Relaxed structures from a DFT study of NF3 adsorbed on hydroxylated anatase TiO2(001), with 4.7 terminal OH per nm²

They can include metastable forms and reference structures, such as a clean host or a free molecule. Learned potentials proposed many of the starting structures, and made any amorphous part.

A slab (F3H12NO78Ti36), relaxed in r2SCAN+rVV10 with the first 63 atoms held:
130
Lattice="11.3252 0 0 0 11.3252 0 0 0 29" pbc="T T F"
H 8.209 0.358 5
H 1.219 0.565 5.51
H 5.074 3.08 5.616
O 7.602 0.597 5.709
H 11.316 2.146 5.725
O 0.296 0.587 5.818
O 3.492 0.589 5.821
H 3.692 1.567 5.768
H 7.426 2.144 5.76
O 11.254 3.138 5.788
O 4.137 3.077 5.883
O 7.269 3.125 5.881
O 0.017 5.879 6.621
O 3.733 5.895 6.627
O 7.56 5.909 6.598
O 11.28 9.149 6.622
O 3.805 9.166 6.598
O 7.571 9.197 6.658
Ti 11.31 4.165 7.205
Ti 3.755 10.856 7.22
Ti 7.536 10.867 7.233
Ti 3.772 4.221 7.28
Ti 7.527 4.213 7.252
Ti 11.322 10.812 7.269
Ti -0.001 7.499 7.414
Ti 3.772 7.538 7.405
Ti 7.549 7.511 7.417
O 9.453 11.131 7.65
O 5.666 11.151 7.643
O 1.909 3.917 7.657
O 9.411 4.004 7.693
O 5.644 4.198 7.778
O 5.663 7.532 7.775
O 9.434 7.519 7.785
O 1.884 7.566 7.78
O 1.871 10.9 7.752
O 3.765 3.738 9.233
O 7.541 3.722 9.218
O 11.323 3.737 9.187
O 7.551 11.246 9.197
O 11.315 11.25 9.237
O 3.781 11.277 9.204
O 3.774 7.502 9.328
O 7.546 7.479 9.333
O 11.324 7.494 9.337
Ti 1.874 3.714 9.639
Ti 9.431 3.734 9.633
Ti 5.655 11.305 9.639
Ti 9.438 11.298 9.65
Ti 5.659 3.75 9.663
Ti 1.887 7.501 9.727
Ti 5.658 7.518 9.728
Ti 9.437 7.51 9.728
Ti 1.89 11.271 9.658
O 1.877 1.839 10.058
O 5.665 1.846 10.059
O 9.434 1.844 10.06
O 1.883 5.615 10.093
O 5.657 5.631 10.125
O 9.435 5.617 10.103
O 1.894 9.389 10.119
O 5.66 9.404 10.093
O 9.427 9.398 10.096
O 5.644 11.287 11.609
O 9.446 11.295 11.638
O 1.872 3.721 11.673
O 5.669 3.723 11.694
O 9.429 3.724 11.678
O 1.887 7.511 11.672
O 5.661 7.516 11.698
O 9.428 7.508 11.686
O 1.882 11.292 11.655
Ti 1.886 9.412 12.039
Ti 5.658 9.409 12.03
Ti 9.431 9.414 12.028
Ti 5.654 1.831 12.083
Ti 1.885 1.858 12.108
Ti 9.43 1.866 12.095
Ti 1.881 5.609 12.096
Ti 5.668 5.589 12.126
Ti 9.432 5.602 12.126
O 3.77 9.405 12.435
O 7.546 9.41 12.421
O 11.323 9.375 12.429
O 3.764 1.842 12.532
O 7.553 1.806 12.507
O 3.776 5.614 12.531
O 11.322 5.596 12.541
O 11.314 1.814 12.551
O 7.541 5.617 12.577
O 5.67 1.464 13.985
O 1.893 6.027 13.993
O 1.879 9.443 13.995
O 9.435 9.426 13.974
O 5.661 9.464 13.978
O 1.882 1.689 14.085
O 9.412 1.719 14.091
O 5.631 5.796 14.114
O 9.452 5.875 14.067
Ti 7.545 9.403 14.344
Ti 11.319 9.402 14.341
Ti 3.774 9.428 14.354
Ti 3.787 1.418 14.515
Ti 7.545 1.391 14.481
Ti 11.32 1.439 14.52
Ti 0.008 6.088 14.509
Ti 3.77 6.099 14.482
Ti 7.556 6.058 14.56
O 3.799 7.778 15.119
O 7.53 7.777 15.128
O 11.31 7.794 15.143
O 7.589 11.055 15.134
O 11.284 11.102 15.096
O 3.758 11.059 15.158
O 4.037 2.478 15.918
O 7.211 2.501 15.913
O 0.227 5.02 15.902
O 3.425 4.969 15.902
H 3.844 3.458 15.98
H 0.078 4.043 16.04
H 7.551 4.058 16.049
O 7.614 5.05 15.992
O 11.304 2.472 16.053
H 6.28 2.487 16.2
H 2.491 4.978 16.175
H 11.119 2.066 16.907
F 1.783 10.018 17.2
N 1.88 0.068 17.327
F 0.777 0.343 18.146
F 2.915 0.194 18.212

A slab (F3H12NO78Ti36), relaxed in r2SCAN+rVV10 with the first 63 atoms held:
130
Lattice="11.3252 0 0 0 11.3252 0 0 0 29" pbc="T T F"
H 8.209 0.358 5
H 1.219 0.565 5.51
H 5.074 3.08 5.616
O 7.602 0.597 5.709
H 11.316 2.146 5.725
O 0.296 0.587 5.818
O 3.492 0.589 5.821
H 3.692 1.567 5.768
H 7.426 2.144 5.76
O 11.254 3.138 5.788
O 4.137 3.077 5.883
O 7.269 3.125 5.881
O 0.017 5.879 6.621
O 3.733 5.895 6.627
O 7.56 5.909 6.598
O 11.28 9.149 6.622
O 3.805 9.166 6.598
O 7.571 9.197 6.658
Ti 11.31 4.165 7.205
Ti 3.755 10.856 7.22
Ti 7.536 10.867 7.233
Ti 3.772 4.221 7.28
Ti 7.527 4.213 7.252
Ti 11.322 10.812 7.269
Ti -0.001 7.499 7.414
Ti 3.772 7.538 7.405
Ti 7.549 7.511 7.417
O 9.453 11.131 7.65
O 5.666 11.151 7.643
O 1.909 3.917 7.657
O 9.411 4.004 7.693
O 5.644 4.198 7.778
O 5.663 7.532 7.775
O 9.434 7.519 7.785
O 1.884 7.566 7.78
O 1.871 10.9 7.752
O 3.765 3.738 9.233
O 7.541 3.722 9.218
O 11.323 3.737 9.187
O 7.551 11.246 9.197
O 11.315 11.25 9.237
O 3.781 11.277 9.204
O 3.774 7.502 9.328
O 7.546 7.479 9.333
O 11.324 7.494 9.337
Ti 1.874 3.714 9.639
Ti 9.431 3.734 9.633
Ti 5.655 11.305 9.639
Ti 9.438 11.298 9.65
Ti 5.659 3.75 9.663
Ti 1.887 7.501 9.727
Ti 5.658 7.518 9.728
Ti 9.437 7.51 9.728
Ti 1.89 11.271 9.658
O 1.877 1.839 10.058
O 5.665 1.846 10.059
O 9.434 1.844 10.06
O 1.883 5.615 10.093
O 5.657 5.631 10.125
O 9.435 5.617 10.103
O 1.894 9.389 10.119
O 5.66 9.404 10.093
O 9.427 9.398 10.096
O 5.644 11.287 11.606
O 9.439 11.295 11.637
O 1.871 3.721 11.671
O 5.664 3.721 11.693
O 9.432 3.724 11.679
O 1.882 7.511 11.674
O 5.663 7.517 11.7
O 9.428 7.509 11.686
O 1.885 11.294 11.656
Ti 1.885 9.413 12.039
Ti 5.656 9.409 12.031
Ti 9.428 9.414 12.028
Ti 5.652 1.828 12.083
Ti 1.885 1.859 12.107
Ti 9.43 1.865 12.096
Ti 1.881 5.609 12.096
Ti 5.667 5.587 12.124
Ti 9.432 5.602 12.125
O 3.769 9.409 12.434
O 7.544 9.415 12.424
O 11.32 9.387 12.427
O 3.761 1.842 12.536
O 7.551 1.812 12.506
O 3.777 5.621 12.525
O 11.322 5.596 12.54
O 11.315 1.808 12.55
O 7.541 5.613 12.574
O 5.669 1.44 13.979
O 1.896 6.006 13.996
O 1.878 9.439 13.992
O 9.432 9.411 13.974
O 5.659 9.483 13.979
O 1.878 1.714 14.094
O 9.413 1.709 14.09
O 5.631 5.776 14.114
O 9.451 5.88 14.065
Ti 7.544 9.405 14.347
Ti 11.316 9.405 14.339
Ti 3.772 9.436 14.353
Ti 0.001 1.436 14.518
Ti 3.786 1.422 14.518
Ti 7.542 1.388 14.475
Ti 0.01 6.085 14.508
Ti 3.773 6.098 14.481
Ti 7.554 6.052 14.555
O 0.006 7.79 15.132
O 3.803 7.779 15.107
O 7.502 7.77 15.117
O 7.597 11.055 15.138
O 11.291 11.098 15.098
O 3.732 11.064 15.162
O 4.073 2.498 15.9
O 7.2 2.508 15.897
O 0.216 5.03 15.913
O 3.438 4.979 15.913
O 11.279 2.483 16.046
H 3.866 3.477 15.97
H 0.083 4.048 16.03
H 7.545 4.064 16.049
O 7.622 5.054 15.998
H 6.263 2.5 16.168
H 2.508 4.986 16.198
H 10.806 2.173 16.826
F 9.411 8.988 17.082
N 9.419 7.605 17.325
F 8.352 7.478 18.179
F 10.487 7.493 18.187

A slab (F3H12NO78Ti36), relaxed in r2SCAN+rVV10 with the first 63 atoms held:
130
Lattice="11.3252 0 0 0 11.3252 0 0 0 29" pbc="T T F"
H 8.209 0.358 5
H 1.219 0.565 5.51
H 5.074 3.08 5.616
O 7.602 0.597 5.709
H 11.316 2.146 5.725
O 0.296 0.587 5.818
O 3.492 0.589 5.821
H 3.692 1.567 5.768
H 7.426 2.144 5.76
O 11.254 3.138 5.788
O 4.137 3.077 5.883
O 7.269 3.125 5.881
O 0.017 5.879 6.621
O 3.733 5.895 6.627
O 7.56 5.909 6.598
O 11.28 9.149 6.622
O 3.805 9.166 6.598
O 7.571 9.197 6.658
Ti 11.31 4.165 7.205
Ti 3.755 10.856 7.22
Ti 7.536 10.867 7.233
Ti 3.772 4.221 7.28
Ti 7.527 4.213 7.252
Ti 11.322 10.812 7.269
Ti -0.001 7.499 7.414
Ti 3.772 7.538 7.405
Ti 7.549 7.511 7.417
O 9.453 11.131 7.65
O 5.666 11.151 7.643
O 1.909 3.917 7.657
O 9.411 4.004 7.693
O 5.644 4.198 7.778
O 5.663 7.532 7.775
O 9.434 7.519 7.785
O 1.884 7.566 7.78
O 1.871 10.9 7.752
O 3.765 3.738 9.233
O 7.541 3.722 9.218
O 11.323 3.737 9.187
O 7.551 11.246 9.197
O 11.315 11.25 9.237
O 3.781 11.277 9.204
O 3.774 7.502 9.328
O 7.546 7.479 9.333
O 11.324 7.494 9.337
Ti 1.874 3.714 9.639
Ti 9.431 3.734 9.633
Ti 5.655 11.305 9.639
Ti 9.438 11.298 9.65
Ti 5.659 3.75 9.663
Ti 1.887 7.501 9.727
Ti 5.658 7.518 9.728
Ti 9.437 7.51 9.728
Ti 1.89 11.271 9.658
O 1.877 1.839 10.058
O 5.665 1.846 10.059
O 9.434 1.844 10.06
O 1.883 5.615 10.093
O 5.657 5.631 10.125
O 9.435 5.617 10.103
O 1.894 9.389 10.119
O 5.66 9.404 10.093
O 9.427 9.398 10.096
O 5.642 11.288 11.608
O 9.438 11.294 11.635
O 1.871 3.721 11.672
O 5.666 3.722 11.694
O 9.432 3.723 11.68
O 1.885 7.512 11.67
O 5.658 7.516 11.698
O 9.432 7.507 11.687
O 1.886 11.295 11.656
Ti 1.884 9.414 12.04
Ti 5.654 9.409 12.03
Ti 9.43 9.413 12.028
Ti 5.65 1.831 12.083
Ti 1.885 1.861 12.105
Ti 9.429 1.862 12.094
Ti 1.882 5.613 12.096
Ti 5.668 5.59 12.127
Ti 9.436 5.6 12.128
O 3.768 9.408 12.435
O 7.542 9.406 12.419
O 11.321 9.387 12.427
O 3.76 1.841 12.538
O 7.55 1.807 12.503
O 11.315 1.804 12.544
O 0 5.596 12.542
O 3.777 5.612 12.53
O 7.543 5.616 12.577
O 5.669 1.459 13.985
O 1.897 6.048 13.987
O 1.878 9.431 13.994
O 9.431 9.426 13.973
O 5.658 9.471 13.978
O 1.876 1.718 14.098
O 9.411 1.692 14.087
O 5.633 5.793 14.114
O 9.456 5.869 14.07
Ti 7.543 9.396 14.341
Ti 11.316 9.41 14.344
Ti 3.77 9.435 14.356
Ti 0.005 1.435 14.51
Ti 3.787 1.425 14.523
Ti 7.542 1.377 14.47
Ti 0.014 6.099 14.511
Ti 3.771 6.105 14.483
Ti 7.559 6.053 14.558
O 3.807 7.784 15.12
O 7.529 7.771 15.127
O 11.303 7.8 15.149
O 7.585 11.047 15.135
O 11.293 11.094 15.106
O 3.736 11.066 15.16
O 4.06 2.493 15.913
O 7.239 2.489 15.912
O 0.264 5.037 15.904
O 3.418 4.978 15.899
O 11.246 2.509 16.011
H 3.854 3.471 15.98
H 0.121 4.049 15.993
H 7.555 4.052 16.041
O 7.616 5.043 15.992
H 6.311 2.475 16.21
H 2.484 4.986 16.175
H 10.572 2.307 16.677
F 8.554 0.55 17.971
N 9.282 1.69 18.198
F 8.359 2.525 18.771
F 10.06 1.329 19.278

A slab (F3H12NO78Ti36), relaxed in r2SCAN+rVV10 with the first 63 atoms held:
130
Lattice="11.3252 0 0 0 11.3252 0 0 0 29" pbc="T T F"
H 8.209 0.358 5
H 1.219 0.565 5.51
H 5.074 3.08 5.616
O 7.602 0.597 5.709
H 11.316 2.146 5.725
O 0.296 0.587 5.818
O 3.492 0.589 5.821
H 3.692 1.567 5.768
H 7.426 2.144 5.76
O 11.254 3.138 5.788
O 4.137 3.077 5.883
O 7.269 3.125 5.881
O 0.017 5.879 6.621
O 3.733 5.895 6.627
O 7.56 5.909 6.598
O 11.28 9.149 6.622
O 3.805 9.166 6.598
O 7.571 9.197 6.658
Ti 11.31 4.165 7.205
Ti 3.755 10.856 7.22
Ti 7.536 10.867 7.233
Ti 3.772 4.221 7.28
Ti 7.527 4.213 7.252
Ti 11.322 10.812 7.269
Ti -0.001 7.499 7.414
Ti 3.772 7.538 7.405
Ti 7.549 7.511 7.417
O 9.453 11.131 7.65
O 5.666 11.151 7.643
O 1.909 3.917 7.657
O 9.411 4.004 7.693
O 5.644 4.198 7.778
O 5.663 7.532 7.775
O 9.434 7.519 7.785
O 1.884 7.566 7.78
O 1.871 10.9 7.752
O 3.765 3.738 9.233
O 7.541 3.722 9.218
O 11.323 3.737 9.187
O 7.551 11.246 9.197
O 11.315 11.25 9.237
O 3.781 11.277 9.204
O 3.774 7.502 9.328
O 7.546 7.479 9.333
O 11.324 7.494 9.337
Ti 1.874 3.714 9.639
Ti 9.431 3.734 9.633
Ti 5.655 11.305 9.639
Ti 9.438 11.298 9.65
Ti 5.659 3.75 9.663
Ti 1.887 7.501 9.727
Ti 5.658 7.518 9.728
Ti 9.437 7.51 9.728
Ti 1.89 11.271 9.658
O 1.877 1.839 10.058
O 5.665 1.846 10.059
O 9.434 1.844 10.06
O 1.883 5.615 10.093
O 5.657 5.631 10.125
O 9.435 5.617 10.103
O 1.894 9.389 10.119
O 5.66 9.404 10.093
O 9.427 9.398 10.096
O 5.68 11.305 11.631
O 9.401 11.3 11.636
O 1.879 3.718 11.674
O 5.58 3.721 11.669
O 9.521 3.718 11.653
O 1.877 7.517 11.673
O 5.668 7.512 11.704
O 9.425 7.501 11.701
O 1.892 11.286 11.652
Ti 1.879 9.41 12.045
Ti 5.707 9.414 12.046
Ti 9.373 9.408 12.046
Ti 1.891 1.859 12.081
Ti 5.605 1.851 12.073
Ti 9.487 1.859 12.06
Ti 1.88 5.62 12.097
Ti 5.678 5.595 12.117
Ti 9.426 5.589 12.117
O 3.776 9.405 12.437
O 7.542 9.385 12.411
O 11.304 9.396 12.44
O 0.016 1.764 12.505
O 3.753 1.792 12.531
O 7.553 1.978 12.459
O 7.547 5.515 12.493
O 0.003 5.63 12.535
O 3.77 5.651 12.517
O 5.663 1.697 14.033
O 9.455 1.744 14.035
O 1.895 5.991 14.002
O 1.878 9.407 14.01
O 5.677 9.47 14.003
O 9.4 9.45 14.015
O 1.87 1.734 14.093
O 5.625 5.645 14.109
O 9.458 5.651 14.09
Ti 7.559 1.854 14.335
Ti 3.777 9.404 14.328
Ti 11.297 9.387 14.328
Ti 0.019 1.424 14.494
Ti 3.771 1.438 14.54
Ti 0.009 6.04 14.508
Ti 3.783 6.054 14.469
Ti 7.535 9.281 14.466
F 7.559 11.287 14.467
Ti 7.564 5.728 14.569
O 7.54 7.535 14.634
O 7.519 3.671 14.883
O 3.844 7.747 15.085
O 11.258 7.749 15.103
O 3.79 11.064 15.13
O 11.3 11.084 15.08
H 7.443 3.709 15.851
O 3.415 4.941 15.901
O 0.293 5.006 15.932
O 3.88 2.403 16.017
O 11.219 2.462 16.029
H 0.139 4.024 16.021
H 3.791 3.397 16.062
H 2.469 4.949 16.135
F 7.606 1.639 16.326
F 7.39 9.577 16.311
O 7.559 5.595 16.419
H 10.452 2.297 16.591
H 7.548 6.411 16.928
O 5.718 0.187 17.131
N 6.792 0.117 17.28
